Relaxed structures: CdGaAsS

Biaxial strain was applied to CdGaAsS in the (0001) plane. Positive strain is tensile. Indices refer to the conventional cell of the ordered crystal (R3m). The atoms and the rest of the lattice relaxed, so that the only stress is the imposed one.

CdGaAsS (R3m), -2% biaxial strain in the (0001) plane, relaxed in r2SCAN (VASP):
{"group": "R3m", "cell": {"a": 3.97, "c": 20.466}, "sites": [["As", "3a", 0, 0, 0.1293], ["Cd", "3a", 0, 0, 0.0022], ["Ga", "3a", 0, 0, 0.5018], ["S", "3a", 0, 0, 0.6152]]}

CdGaAsS (R3m), -2% biaxial strain in the (0001) plane, relaxed in PBEsol (Quantum ESPRESSO):
{"group": "R3m", "cell": {"a": 3.954, "c": 20.323}, "sites": [["As", "3a", 0, 0, 0.1289], ["Cd", "3a", 0, 0, 0.0017], ["Ga", "3a", 0, 0, 0.5019], ["S", "3a", 0, 0, 0.616]]}

CdGaAsS (R3m), -2% biaxial strain in the (0001) plane, relaxed in LDA (GPAW):
{"group": "R3m", "cell": {"a": 3.922, "c": 20.129}, "sites": [["As", "3a", 0, 0, 0.1282], ["Cd", "3a", 0, 0, 0.0015], ["Ga", "3a", 0, 0, 0.5017], ["S", "3a", 0, 0, 0.617]]}

CdGaAsS (R3m), -1% biaxial strain in the (0001) plane, relaxed in r2SCAN (VASP):
{"group": "R3m", "cell": {"a": 4.01, "c": 20.343}, "sites": [["As", "3a", 0, 0, 0.8703], ["Cd", "3a", 0, 0, 0.9984], ["Ga", "3a", 0, 0, 0.4985], ["S", "3a", 0, 0, 0.3842]]}

CdGaAsS (R3m), -1% biaxial strain in the (0001) plane, relaxed in PBEsol (Quantum ESPRESSO):
{"group": "R3m", "cell": {"a": 3.994, "c": 20.192}, "sites": [["As", "3a", 0, 0, 0.1293], ["Cd", "3a", 0, 0, 0.001], ["Ga", "3a", 0, 0, 0.5016], ["S", "3a", 0, 0, 0.6166]]}

CdGaAsS (R3m), -1% biaxial strain in the (0001) plane, relaxed in LDA (GPAW):
{"group": "R3m", "cell": {"a": 3.962, "c": 19.994}, "sites": [["As", "3a", 0, 0, 0.1287], ["Cd", "3a", 0, 0, 0.0008], ["Ga", "3a", 0, 0, 0.5014], ["S", "3a", 0, 0, 0.6176]]}

CdGaAsS (R3m), +1% biaxial strain in the (0001) plane, relaxed in r2SCAN (VASP):
{"group": "R3m", "cell": {"a": 4.091, "c": 20.108}, "sites": [["As", "3a", 0, 0, 0.8697], ["Cd", "3a", 0, 0, 0.9997], ["Ga", "3a", 0, 0, 0.499], ["S", "3a", 0, 0, 0.3831]]}

CdGaAsS (R3m), +1% biaxial strain in the (0001) plane, relaxed in PBEsol (Quantum ESPRESSO):
{"group": "R3m", "cell": {"a": 4.075, "c": 19.939}, "sites": [["As", "3a", 0, 0, 0.87], ["Cd", "3a", 0, 0, 0.0003], ["Ga", "3a", 0, 0, 0.499], ["S", "3a", 0, 0, 0.3822]]}

CdGaAsS (R3m), +1% biaxial strain in the (0001) plane, relaxed in LDA (GPAW):
{"group": "R3m", "cell": {"a": 4.043, "c": 19.735}, "sites": [["As", "3a", 0, 0, 0.1295], ["Cd", "3a", 0, 0, 0.9995], ["Ga", "3a", 0, 0, 0.5007], ["S", "3a", 0, 0, 0.6188]]}

CdGaAsS (R3m), +2% biaxial strain in the (0001) plane, relaxed in r2SCAN (VASP):
{"group": "R3m", "cell": {"a": 4.132, "c": 19.991}, "sites": [["As", "3a", 0, 0, 0.1306], ["Cd", "3a", 0, 0, 0.9997], ["Ga", "3a", 0, 0, 0.5007], ["S", "3a", 0, 0, 0.6174]]}

CdGaAsS (R3m), +2% biaxial strain in the (0001) plane, relaxed in PBEsol (Quantum ESPRESSO):
{"group": "R3m", "cell": {"a": 4.115, "c": 19.818}, "sites": [["As", "3a", 0, 0, 0.8696], ["Cd", "3a", 0, 0, 0.0009], ["Ga", "3a", 0, 0, 0.4993], ["S", "3a", 0, 0, 0.3817]]}

CdGaAsS (R3m), +2% biaxial strain in the (0001) plane, relaxed in LDA (GPAW):
{"group": "R3m", "cell": {"a": 4.083, "c": 19.611}, "sites": [["As", "3a", 0, 0, 0.8701], ["Cd", "3a", 0, 0, 0.0011], ["Ga", "3a", 0, 0, 0.4996], ["S", "3a", 0, 0, 0.3807]]}

CdGaAsS (R3m), +2% biaxial strain in the (0001) plane, other dimensions held, relaxed in r2SCAN (VASP):
{"group": "R3m", "cell": {"a": 4.132, "c": 20.226}, "sites": [["As", "3a", 0, 0, 0.1304], ["Cd", "3a", 0, 0, 0.0001], ["Ga", "3a", 0, 0, 0.501], ["S", "3a", 0, 0, 0.617]]}

CdGaAsS (R3m), +2% biaxial strain in the (0001) plane, other dimensions held, relaxed in PBEsol (Quantum ESPRESSO):
{"group": "R3m", "cell": {"a": 4.115, "c": 20.063}, "sites": [["As", "3a", 0, 0, 0.8699], ["Cd", "3a", 0, 0, 0.0004], ["Ga", "3a", 0, 0, 0.4989], ["S", "3a", 0, 0, 0.3822]]}

CdGaAsS (R3m), +2% biaxial strain in the (0001) plane, other dimensions held, relaxed in LDA (GPAW):
{"group": "R3m", "cell": {"a": 4.083, "c": 19.863}, "sites": [["As", "3a", 0, 0, 0.8704], ["Cd", "3a", 0, 0, 0.0007], ["Ga", "3a", 0, 0, 0.4992], ["S", "3a", 0, 0, 0.3812]]}
